Relaxed structures: R-3c Al2O3(0001) on C2/c Y2SiO5(11-1)

4 cells of Al2O3(0001) on 1 of Y2SiO5(11-1), with [10-10] along [1-10]; the film is strained by +0.6% and −3.5% in the plane and +0.8% along its normal. The learned potential PET-MAD placed the film on the substrate, for up to three pairs of terminations. DFT then relaxed up to 6 Å on each side of the interface, with the rest of the substrate held and the rest of the film rigid, and the same atoms of each slab alone.

The strained slab of R-3c Al2O3(0001) alone (64 Al and 96 O atoms), relaxed in r2SCAN+rVV10:
160
Lattice="7.9476 0 0 -0.1044 9.5448 0 0 0 28.8" pbc="T T F"
Al 1.074 0.494 6.579
Al 5.021 2.88 6.579
Al 1.021 5.266 6.579
Al 4.969 7.653 6.579
O 3.63 1.964 6.769
O 6.449 2.027 6.785
O 1.005 2.162 6.769
O 7.578 4.349 6.769
O 2.449 4.413 6.785
O 4.953 4.548 6.769
O 3.578 6.736 6.769
O 6.396 6.799 6.785
O 0.953 6.934 6.769
O 7.526 9.123 6.769
O 2.397 9.185 6.785
O 4.9 9.32 6.769
Al 6.373 0.468 7.68
Al 2.373 2.854 7.68
Al 6.321 5.24 7.681
Al 2.321 7.627 7.681
Al 3.707 0.469 7.934
Al 7.655 2.854 7.934
Al 3.655 5.241 7.934
Al 7.602 7.627 7.934
O 7.598 1.198 8.942
O 2.377 1.36 8.933
O 3.597 3.584 8.943
O 6.325 3.746 8.933
O 7.545 5.971 8.943
O 2.325 6.132 8.932
O 3.546 8.357 8.942
O 6.272 8.519 8.932
O 5.107 1.193 8.957
O 1.107 3.579 8.957
O 5.056 5.966 8.956
O 1.055 8.351 8.957
Al 1.074 0.449 9.83
Al 5.022 2.835 9.83
Al 1.022 5.221 9.83
Al 4.97 7.608 9.83
Al 6.344 0.47 10.274
Al 2.344 2.856 10.274
Al 6.291 5.242 10.274
Al 2.292 7.629 10.274
O 1.04 1.918 11.138
O 3.782 2.114 11.143
O 6.237 2.115 11.127
O 4.987 4.304 11.138
O 2.238 4.501 11.127
O 7.73 4.5 11.143
O 0.987 6.69 11.138
O 3.73 6.886 11.143
O 6.185 6.887 11.127
O 4.935 9.077 11.138
O 2.186 9.274 11.127
O 7.678 9.272 11.143
Al 3.72 0.46 11.993
Al 7.668 2.847 11.993
Al 3.668 5.233 11.993
Al 7.615 7.619 11.993
Al 1.041 0.457 12.457
Al 4.989 2.843 12.457
Al 0.989 5.229 12.457
Al 4.937 7.615 12.457
O 2.471 1.189 13.322
O 4.926 1.19 13.306
O 7.669 1.387 13.311
O 0.926 3.577 13.306
O 6.418 3.575 13.322
O 3.67 3.773 13.311
O 2.418 5.961 13.322
O 4.873 5.963 13.306
O 7.617 6.159 13.311
O 0.874 8.349 13.306
O 6.366 8.348 13.322
O 3.617 8.545 13.311
Al 6.366 0.45 14.169
Al 2.366 2.836 14.169
Al 6.314 5.222 14.169
Al 2.314 7.608 14.169
Al 3.694 0.468 14.634
Al 7.641 2.854 14.634
Al 3.642 5.241 14.634
Al 7.589 7.627 14.634
O 6.338 1.918 15.491
O 1.133 2.114 15.497
O 3.588 2.115 15.481
O 2.338 4.304 15.491
O 5.081 4.5 15.497
O 7.536 4.501 15.481
O 6.286 6.69 15.491
O 1.081 6.886 15.497
O 3.536 6.887 15.481
O 2.286 9.077 15.491
O 5.029 9.272 15.497
O 7.484 9.274 15.481
Al 1.071 0.46 16.346
Al 5.018 2.847 16.346
Al 1.018 5.233 16.346
Al 4.966 7.619 16.346
Al 6.339 0.457 16.81
Al 2.34 2.843 16.81
Al 6.287 5.229 16.81
Al 2.287 7.615 16.81
O 2.276 1.19 17.66
O 7.769 1.189 17.675
O 5.02 1.387 17.664
O 3.769 3.575 17.675
O 6.224 3.577 17.66
O 1.02 3.773 17.664
O 2.224 5.963 17.66
O 7.717 5.961 17.675
O 4.968 6.159 17.664
O 3.717 8.348 17.675
O 6.172 8.349 17.66
O 0.968 8.545 17.664
Al 3.715 0.449 18.526
Al 7.662 2.835 18.526
Al 3.663 5.221 18.526
Al 7.61 7.608 18.526
Al 1.038 0.469 18.973
Al 4.986 2.856 18.973
Al 0.986 5.242 18.973
Al 4.934 7.628 18.973
O 0.953 2.111 19.843
O 4.901 4.498 19.843
O 0.901 6.884 19.843
O 4.849 9.27 19.843
O 3.681 1.946 19.868
O 6.408 2.105 19.858
O 7.629 4.332 19.868
O 2.409 4.491 19.858
O 3.629 6.718 19.868
O 6.356 6.878 19.858
O 7.577 9.104 19.868
O 2.356 9.264 19.858
Al 6.352 0.45 20.865
Al 2.352 2.836 20.865
Al 6.3 5.222 20.865
Al 2.3 7.608 20.865
Al 3.686 0.451 21.116
Al 7.634 2.837 21.116
Al 3.634 5.223 21.116
Al 7.582 7.609 21.116
O 5.057 1.145 22.028
O 2.428 1.342 22.029
O 7.558 1.275 22.015
O 1.057 3.532 22.028
O 3.558 3.661 22.015
O 6.376 3.729 22.029
O 5.004 5.918 22.028
O 7.506 6.048 22.015
O 2.376 6.115 22.029
O 1.004 8.304 22.028
O 3.506 8.434 22.015
O 6.324 8.501 22.029
Al 1.038 0.426 22.246
Al 4.986 2.812 22.246
Al 0.986 5.198 22.246
Al 4.934 7.584 22.246
